Relaxed structures: Bi(0001) on Li2O(111) (antifluorite structure)

The metal film is strained to fit the substrate, and the learned potential PET-MAD placed it. DFT then relaxed the substrate's upper half and the film's two nearest planes, with the rest of the film rigid.

The substrate's slab alone (104 Li and 52 O atoms), relaxed in r2SCAN+rVV10:
156
Lattice="-3.2257 11.1743 0 -8.0644 -8.3807 0 0 0 33.5684" pbc="T T F"
Li -8.069 -6.522 5.5
Li -6.456 -3.729 5.5
Li -8.069 -0.935 5.5
Li -4.843 -0.935 5.5
Li -1.618 -0.935 5.5
Li -9.682 1.859 5.5
Li -6.456 1.859 5.5
Li -3.231 1.859 5.5
Li -8.069 4.652 5.5
Li -4.843 4.652 5.5
Li -1.618 4.652 5.5
Li -6.456 7.446 5.5
Li -3.231 7.446 5.5
O -8.068 -4.659 6.133
O -4.842 -4.659 6.133
O -9.681 -1.866 6.133
O -6.455 -1.866 6.133
O -3.229 -1.866 6.133
O -8.068 0.928 6.133
O -4.842 0.928 6.133
O -1.616 0.928 6.133
O -9.681 3.721 6.133
O -6.455 3.721 6.133
O -3.229 3.721 6.133
O -4.842 6.515 6.133
O -3.229 9.309 6.133
Li -6.456 -5.589 6.797
Li -8.069 -2.796 6.797
Li -4.843 -2.796 6.797
Li -9.682 -0.002 6.797
Li -6.456 -0.002 6.797
Li -3.23 -0.002 6.797
Li -0.005 -0.002 6.797
Li -8.069 2.791 6.797
Li -4.843 2.791 6.797
Li -1.617 2.791 6.797
Li -6.456 5.585 6.797
Li -3.23 5.585 6.797
Li -4.843 8.379 6.797
Li -8.065 -4.658 8.118
Li -4.839 -4.658 8.118
Li -9.677 -1.864 8.118
Li -6.452 -1.864 8.118
Li -3.226 -1.864 8.118
Li -8.065 0.929 8.118
Li -4.839 0.929 8.118
Li -1.613 0.929 8.118
Li -9.677 3.723 8.118
Li -6.452 3.723 8.118
Li -3.226 3.723 8.118
Li -4.839 6.516 8.118
Li -3.226 9.31 8.118
O -6.449 -5.587 8.782
O -8.062 -2.793 8.782
O -4.837 -2.793 8.782
O -9.675 0 8.782
O -6.449 0 8.782
O -3.224 0 8.782
O -11.288 2.794 8.782
O -8.062 2.794 8.782
O -4.837 2.794 8.782
O -1.611 2.794 8.782
O -6.449 5.588 8.782
O -3.224 5.588 8.782
O -4.837 8.381 8.782
Li -8.064 -6.518 9.442
Li -6.452 -3.725 9.442
Li -8.064 -0.931 9.442
Li -4.839 -0.931 9.442
Li -1.613 -0.931 9.442
Li -9.677 1.862 9.442
Li -6.452 1.862 9.442
Li -3.226 1.862 9.442
Li -8.064 4.656 9.442
Li -4.839 4.656 9.442
Li -1.613 4.656 9.442
Li -6.451 7.45 9.442
Li -3.226 7.45 9.442
Li -6.452 -5.587 10.759
Li -8.064 -2.794 10.759
Li -4.839 -2.794 10.759
Li -9.677 0 10.759
Li -6.452 0 10.759
Li -3.226 0 10.759
Li 0 0 10.759
Li -8.064 2.794 10.759
Li -4.839 2.794 10.759
Li -1.613 2.794 10.759
Li -6.452 5.587 10.759
Li -3.226 5.587 10.759
Li -4.839 8.381 10.759
O -8.062 -6.518 11.419
O -6.449 -3.725 11.419
O -8.062 -0.931 11.419
O -4.836 -0.931 11.419
O -1.611 -0.931 11.419
O -9.675 1.863 11.419
O -6.449 1.863 11.419
O -3.224 1.863 11.419
O -8.062 4.656 11.419
O -4.836 4.656 11.419
O -1.611 4.656 11.419
O -6.449 7.45 11.419
O -3.224 7.45 11.419
Li -8.064 -4.654 12.083
Li -4.838 -4.654 12.083
Li -9.676 -1.86 12.083
Li -6.451 -1.86 12.083
Li -3.225 -1.86 12.083
Li -8.064 0.934 12.083
Li -4.838 0.934 12.083
Li -1.612 0.934 12.083
Li -9.676 3.727 12.083
Li -6.451 3.727 12.083
Li -3.225 3.727 12.083
Li -4.838 6.521 12.083
Li -3.225 9.314 12.083
Li -8.067 -6.516 13.407
Li -6.454 -3.723 13.407
Li -8.067 -0.929 13.407
Li -4.841 -0.929 13.407
Li -1.615 -0.929 13.407
Li -9.68 1.865 13.407
Li -6.454 1.865 13.407
Li -3.228 1.865 13.407
Li -8.067 4.658 13.407
Li -4.841 4.658 13.407
Li -1.615 4.658 13.407
Li -6.454 7.452 13.407
Li -3.228 7.452 13.407
O -8.065 -4.651 14.068
O -4.839 -4.651 14.068
O -9.677 -1.858 14.068
O -6.452 -1.858 14.068
O -3.226 -1.858 14.068
O -8.065 0.936 14.068
O -4.839 0.936 14.068
O -1.613 0.936 14.068
O -9.677 3.729 14.068
O -6.452 3.729 14.068
O -3.226 3.729 14.068
O -4.839 6.523 14.068
O -3.226 9.317 14.068
Li -6.452 -5.584 14.705
Li -8.065 -2.791 14.705
Li -4.839 -2.791 14.705
Li -9.677 0.003 14.705
Li -6.452 0.003 14.705
Li -3.226 0.003 14.705
Li 0 0.003 14.705
Li -8.065 2.797 14.705
Li -4.839 2.797 14.705
Li -1.613 2.797 14.705
Li -6.452 5.59 14.705
Li -3.226 5.59 14.705
Li -4.839 8.384 14.705

The strained film alone (42 Bi atoms), relaxed in r2SCAN+rVV10:
42
Lattice="-3.2257 11.1743 0 -8.0644 -8.3807 0 0 0 33.5684" pbc="T T F"
Bi -6.694 -2.855 16.689
Bi -9.229 0.737 16.689
Bi -4.851 1.136 16.689
Bi -0.473 1.535 16.689
Bi -7.386 4.728 16.689
Bi -3.008 5.127 16.689
Bi -5.542 8.719 16.689
Bi -6.464 -5.382 18.351
Bi -8.999 -1.79 18.351
Bi -4.621 -1.391 18.351
Bi -7.155 2.201 18.351
Bi -2.778 2.6 18.351
Bi -5.312 6.191 18.351
Bi -3.469 10.182 18.351
Bi -8.766 -4.321 20.957
Bi -4.388 -3.922 20.957
Bi -6.922 -0.33 20.957
Bi -2.545 0.069 20.957
Bi -9.457 3.262 20.957
Bi -5.079 3.661 20.957
Bi -3.236 7.652 20.957
Bi -6.692 -2.857 22.57
Bi -9.227 0.734 22.57
Bi -4.849 1.133 22.57
Bi -0.471 1.533 22.57
Bi -7.383 4.725 22.57
Bi -3.005 5.124 22.57
Bi -5.54 8.716 22.57
Bi -6.462 -5.385 24.968
Bi -8.996 -1.793 24.968
Bi -4.618 -1.394 24.968
Bi -7.153 2.198 24.968
Bi -2.775 2.597 24.968
Bi -5.31 6.189 24.968
Bi -3.466 10.179 24.968
Bi -8.766 -4.321 26.581
Bi -4.388 -3.922 26.581
Bi -6.922 -0.33 26.581
Bi -2.545 0.069 26.581
Bi -9.457 3.262 26.581
Bi -5.079 3.661 26.581
Bi -3.236 7.652 26.581
